Relaxed surfaces of MoSnFe (F-43m)

Miller indices refer to the conventional cell with roughly a = 5.8 Å. A slab's termination, or an adsorbate's site, needn't be the most stable one. Unless it was free, the lattice is the bulk crystal's, which may come from another functional.

A (100) slab (10 Fe, 10 Mo and 10 Sn atoms), relaxed in r2SCAN:
30
Lattice="5.8442 0 0 0 5.8442 0 0 0 29.1904" pbc="T T F"
Fe 1.461 4.383 7.52
Sn 3.23 0.308 8.488
Sn 5.536 2.614 8.488
Mo 2.618 3.226 8.989
Mo 0.304 5.54 8.989
Fe 1.461 1.461 10.182
Fe 4.383 4.383 10.184
Mo 2.926 0.002 11.603
Mo 5.84 2.92 11.603
Sn 5.838 0.008 11.732
Sn 2.928 2.914 11.732
Fe 4.383 1.461 13.12
Fe 1.461 4.383 13.14
Mo 0.006 0 14.595
Sn 2.929 0 14.595
Mo 2.916 2.922 14.595
Sn 5.838 2.922 14.595
Fe 1.461 1.461 16.051
Fe 4.383 4.383 16.071
Sn 2.928 2.93 17.458
Sn 5.838 5.836 17.458
Mo 5.84 2.924 17.588
Mo 2.926 5.842 17.588
Fe 4.383 1.461 19.006
Fe 1.461 4.383 19.008
Mo 0.304 0.304 20.202
Mo 2.618 2.618 20.202
Sn 5.536 3.23 20.702
Sn 3.23 5.536 20.702
Fe 1.461 1.461 21.67

A (100) slab (10 Fe, 10 Mo and 10 Sn atoms), relaxed in r2SCAN with the first 12 atoms held:
30
Lattice="5.8442 0 0 0 5.8442 0 0 0 27.7294" pbc="T T F"
Sn 0 0 11.673
Mo 2.922 0 11.673
Mo 0 2.922 11.673
Sn 2.922 2.922 11.673
Fe 4.383 1.461 13.134
Fe 1.461 4.383 13.134
Mo 0 0 14.595
Sn 2.922 0 14.595
Sn 0 2.922 14.595
Mo 2.922 2.922 14.595
Fe 1.461 1.461 16.056
Fe 4.383 4.383 16.056
Fe 4.383 1.461 7.41
Fe 1.461 4.383 7.41
Sn 2.922 0 8.74
Sn 0 2.922 8.74
Mo 0 0 8.754
Mo 2.922 2.922 8.754
Fe 1.461 1.461 10.227
Fe 4.383 4.383 10.227
Sn 2.972 2.972 17.451
Sn 5.794 5.794 17.451
Mo 2.86 0.062 17.604
Mo 0.062 2.86 17.604
Fe 4.383 1.461 19.002
Fe 1.461 4.383 19.002
Mo 0.565 0.565 20.04
Mo 2.357 2.357 20.04
Sn 5.472 3.294 20.594
Sn 3.294 5.472 20.594

A (110) slab (8 Fe, 8 Mo and 8 Sn atoms), relaxed in r2SCAN:
24
Lattice="4.1324 0 0 0 5.8442 0 0 0 29.0436" pbc="T T F"
Sn 0 3.031 7.042
Mo 0 0.044 7.446
Fe 2.066 1.416 7.461
Mo 2.066 2.879 9.224
Fe 0 4.394 9.249
Sn 2.066 5.794 9.474
Sn 0 2.926 11.332
Mo 0 0.009 11.485
Fe 2.066 1.449 11.487
Mo 2.066 2.917 13.436
Fe 0 4.373 13.428
Sn 2.066 5.831 13.55
Sn 0 2.909 15.493
Fe 2.066 1.451 15.615
Mo 0 5.839 15.607
Mo 2.066 2.931 17.559
Fe 0 4.372 17.556
Sn 2.066 0.004 17.711
Sn 0 2.872 19.57
Fe 2.066 1.472 19.794
Mo 0 5.801 19.819
Mo 2.066 2.966 21.598
Fe 0 4.338 21.582
Sn 2.066 0.109 22.002

A (111) slab (5 Fe, 5 Mo and 5 Sn atoms), relaxed in r2SCAN with the first 7 atoms held:
15
Lattice="4.1324 0 0 -2.0662 3.5788 0 0 0 29.7636" pbc="T T F"
Fe 0 0 11.508
Mo 0 2.386 12.351
Sn 0 0 14.038
Fe 0 2.386 14.882
Mo 2.066 1.193 15.725
Sn 0 2.386 17.412
Fe 2.066 1.193 18.256
Sn 0 2.386 7.306
Fe 2.066 1.193 8.155
Mo 0 0 8.902
Sn 2.066 1.193 10.648
Mo 0 0 19.073
Sn 2.066 1.193 20.804
Fe 0 0 21.658
Mo 0 2.386 22.361

A (331) slab (10 Fe, 10 Mo and 10 Sn atoms), relaxed in r2SCAN with the first 12 atoms held:
30
Lattice="4.1324 0 0 2.0662 9.0065 0 0 0 27.3171" pbc="T T F"
Sn 4.132 3.792 11.312
Fe 2.066 2.37 11.647
Mo 4.132 0.948 11.983
Sn 2.066 7.11 12.653
Fe 4.132 5.688 12.988
Mo 2.066 4.266 13.323
Sn 2.066 1.422 13.994
Fe 0 0 14.329
Mo 4.132 7.584 14.664
Sn 4.132 4.74 15.334
Fe 2.066 3.318 15.67
Mo 4.132 1.896 16.005
Sn 4.132 2.727 7.357
Fe 2.066 1.298 7.721
Mo 2.066 8.958 8.119
Sn 2.066 6.17 8.409
Fe 4.132 4.71 8.988
Mo 2.066 3.351 9.22
Sn 2.066 0.477 10.042
Fe 2.066 8.048 10.255
Mo 4.133 6.6 10.566
Sn 2.066 8.047 16.672
Fe 4.133 6.657 17.08
Mo 2.067 5.205 17.413
Sn 2.066 2.243 17.95
Fe 4.132 0.899 18.406
Mo 4.133 8.466 18.614
Fe 2.067 4.148 19.502
Sn 4.133 5.797 19.569
Mo 4.132 2.919 19.817
